Relaxed crystal structures

Mn2CoPt (P4/mmm), relaxed in r2SCAN:
{"group": "P4/mmm", "cell": {"a": 4.248, "c": 2.987}, "sites": [["Pt", "1a", 0, 0, 0], ["Co", "1c", 0.5, 0.5, 0], ["Mn", "2e", 0, 0.5, 0.5]]}

Mn2CoIr (P4/mmm), relaxed in r2SCAN:
{"group": "P4/mmm", "cell": {"a": 3.724, "c": 3.76}, "sites": [["Ir", "1a", 0, 0, 0], ["Co", "1c", 0.5, 0.5, 0], ["Mn", "2e", 0, 0.5, 0.5]]}

Mn2FeSn (P4/mmm), relaxed in r2SCAN:
{"group": "P4/mmm", "cell": {"a": 3.982, "c": 3.861}, "sites": [["Sn", "1a", 0, 0, 0], ["Fe", "1c", 0.5, 0.5, 0], ["Mn", "2e", 0, 0.5, 0.5]]}

Mn2FeZn (P4/mmm), relaxed in r2SCAN:
{"group": "P4/mmm", "cell": {"a": 3.849, "c": 3.68}, "sites": [["Zn", "1a", 0, 0, 0], ["Fe", "1c", 0.5, 0.5, 0], ["Mn", "2e", 0, 0.5, 0.5]]}

Mn2FeGa (I4/mmm), relaxed in r2SCAN:
{"group": "I4/mmm", "cell": {"a": 3.87, "c": 7.078}, "sites": [["Ga", "2a", 0, 0, 0], ["Fe", "2b", 0, 0, 0.5], ["Mn", "4d", 0, 0.5, 0.25]]}

Mn2FeAs (Pmmm), relaxed in r2SCAN:
{"group": "Pmmm", "cell": {"a": 3.672, "b": 3.717, "c": 3.993}, "sites": [["Mn", "1a", 0, 0, 0], ["Mn", "1d", 0.5, 0, 0.5], ["Fe", "1f", 0.5, 0.5, 0], ["As", "1g", 0, 0.5, 0.5]]}
